Relaxed surfaces of InGaTe3 (Cc)

Miller indices refer to the conventional cell with roughly a = 7.4 Å, b = 12.8 Å, c = 7.4 Å, beta = 110.3°. A slab's termination, or an adsorbate's site, needn't be the most stable one. Unless it was free, the lattice is the bulk crystal's, which may come from another functional.

A (010) slab (4 Ga, 4 In and 12 Te atoms), relaxed in PBEsol with the first 6 atoms held:
20
Lattice="7.3673 0 0 -2.5465 6.9561 0 0 0 24.9895" pbc="T T F"
In 1.132 6.951 11.342
Te 6.189 1.076 11.423
Te 0.784 4.147 11.417
Te 2.057 0.669 13.573
In 2.405 3.473 13.648
Te 4.916 4.554 13.566
Te 5.928 0.439 7.006
Te 1.021 4.588 7.313
In 6.251 2.988 7.872
Te 2.321 0.757 8.95
Ga 2.18 3.39 9.296
Ga 4.568 6.914 9.267
Te 4.639 4.275 9.77
Te 5.912 0.797 15.219
Ga 5.841 3.436 15.723
Ga 0.907 6.868 15.694
Te 1.048 4.235 16.04
In 4.978 6.466 17.117
Te 2.294 1.11 17.676
Te 4.655 3.917 17.983

A (021) slab (6 Ga, 6 In and 18 Te atoms), relaxed in PBEsol with the first 12 atoms held:
30
Lattice="7.3673 0 0 1.1372 9.4499 0 0 0 28.0142" pbc="T T F"
Te 7.302 4.313 11.427
Te 5.741 8.422 11.878
Te 3.33 2.992 12.646
Ga 7.18 6.485 12.989
Te 2.345 7.319 13.297
In 4.951 0.985 13.832
Te 7.462 1.836 14.503
In 3.678 5.107 14.488
Te 6.189 5.847 15.28
Ga 2.224 9.056 15.33
Te 4.755 9.433 16.136
Te 2.057 4.093 16.587
Te 0.96 3.289 7.206
Te 7.043 7.403 7.773
Te 4.89 2.273 8.643
Ga 2.287 1.906 8.824
In 1.116 5.419 9.009
In 7.328 9.363 9.646
Te 3.61 6.221 9.949
Te 1.379 0.414 10.63
Ga 4.786 4.049 10.647
Te 8.065 8.104 17.37
Ga 3.478 2.138 17.658
Te 5.977 3.079 17.826
In 2.282 6.049 18.645
In 0.269 0.982 18.682
Ga 6.098 5.01 19.623
Te 4.665 7.064 19.591
Te 2.593 1.412 19.987
Te 0.891 5.232 20.896

A (110) slab (6 Ga, 6 In and 18 Te atoms), relaxed in PBEsol with the first 16 atoms held:
30
Lattice="7.4075 0 0 1.2663 7.2718 0 0 0 32.5689" pbc="T T F"
Te 5.119 6.919 11.728
Te 7.368 1.342 12.373
Ga 2.497 1.245 13.228
Te 3.625 3.65 13.255
Te 7.329 5.546 14.281
In 6.139 2.97 14.355
In 2.435 4.999 15.452
Te 2.398 0.276 15.729
Ga 6.2 6.886 16.279
Te 6.29 1.743 16.794
Te 2.586 3.628 17.814
Te 6.102 5.323 18.458
Te 1.092 0.359 19.341
Ga 1.23 5.225 19.313
Te 4.796 2.255 20.366
In 4.872 6.951 20.44
Te 5.933 6.742 7.324
Te 1.127 1.596 8.272
In 8.19 6.637 8.768
In 3.722 1.123 9.369
Te 4.911 3.627 9.668
Ga 7.338 2.986 10.216
Te 1.593 4.941 10.694
In 7.356 1.76 21.519
Te 1.076 4.353 21.816
Ga 3.478 3.473 22.364
Te 5.194 5.508 22.792
Ga 4.804 0.624 23.693
Te 7.341 0.724 24.065
Te 3.037 2.222 24.597

A (11-1) slab (12 Ga, 12 In and 36 Te atoms), relaxed in PBEsol with the first 28 atoms held:
60
Lattice="8.4633 0 0 -4.1966 14.1535 0 0 0 30.7594" pbc="T T F"
In 2.141 0.252 11.49
In 0.042 7.329 11.49
Te 4.643 0.881 12.643
Te 2.545 7.958 12.643
Te -0.178 0.946 12.764
Te -2.276 8.022 12.764
In 4.274 3.632 13.24
In 2.176 10.709 13.24
Te 6.777 4.125 14.457
Te 4.678 11.202 14.457
Te 1.956 4.178 14.584
Te -0.143 11.255 14.584
Ga -1.952 6.72 14.964
Ga 2.279 6.705 14.971
Ga -4.051 13.797 14.964
Ga 0.181 13.781 14.971
Te 2.26 0.623 16.284
Te 0.161 7.7 16.284
Te 6.491 0.028 16.566
Te 4.393 7.104 16.566
In 6.407 2.843 16.963
In 4.309 9.92 16.963
Te 0.447 3.472 18.116
Te -1.652 10.549 18.116
Te 4.089 3.536 18.238
Te 1.991 10.613 18.238
In 0.077 6.223 18.713
In -2.021 13.3 18.713
Te 1.432 5.207 7.446
Te -0.788 12.432 7.396
Te -3.519 12.452 7.381
Te 6.398 2.425 8.092
In 0.2 1.014 8.215
Ga -0.873 4.739 8.606
In 6.116 6.984 8.783
Te 3.851 8.576 8.833
Te 0.157 8.542 8.943
Te 2.697 1.704 9.127
Ga 4.377 10.97 9.629
Ga -0.183 11.057 9.581
Ga 2.185 4.299 9.735
Te 2.126 12.083 10.658
Te 4.393 5.053 10.841
Te -0.043 4.52 11.166
Te -2.104 11.521 11.328
Te 3.983 14.001 19.625
Te 0.469 13.871 19.739
Te 2.437 6.578 20.188
Te 6.338 6.935 20.299
Ga 2.284 9.149 20.343
Ga 4.209 2.201 20.457
Ga 0.255 2.263 20.514
Ga -1.936 9.568 20.553
In 2.355 12.449 21.554
Te 4.229 10.113 21.919
Te 6.46 2.62 22.002
Te 0.327 10.065 21.975
Te 2.239 2.81 22.056
In 0.305 6.727 22.49
Te 6.593 0.351 23.52
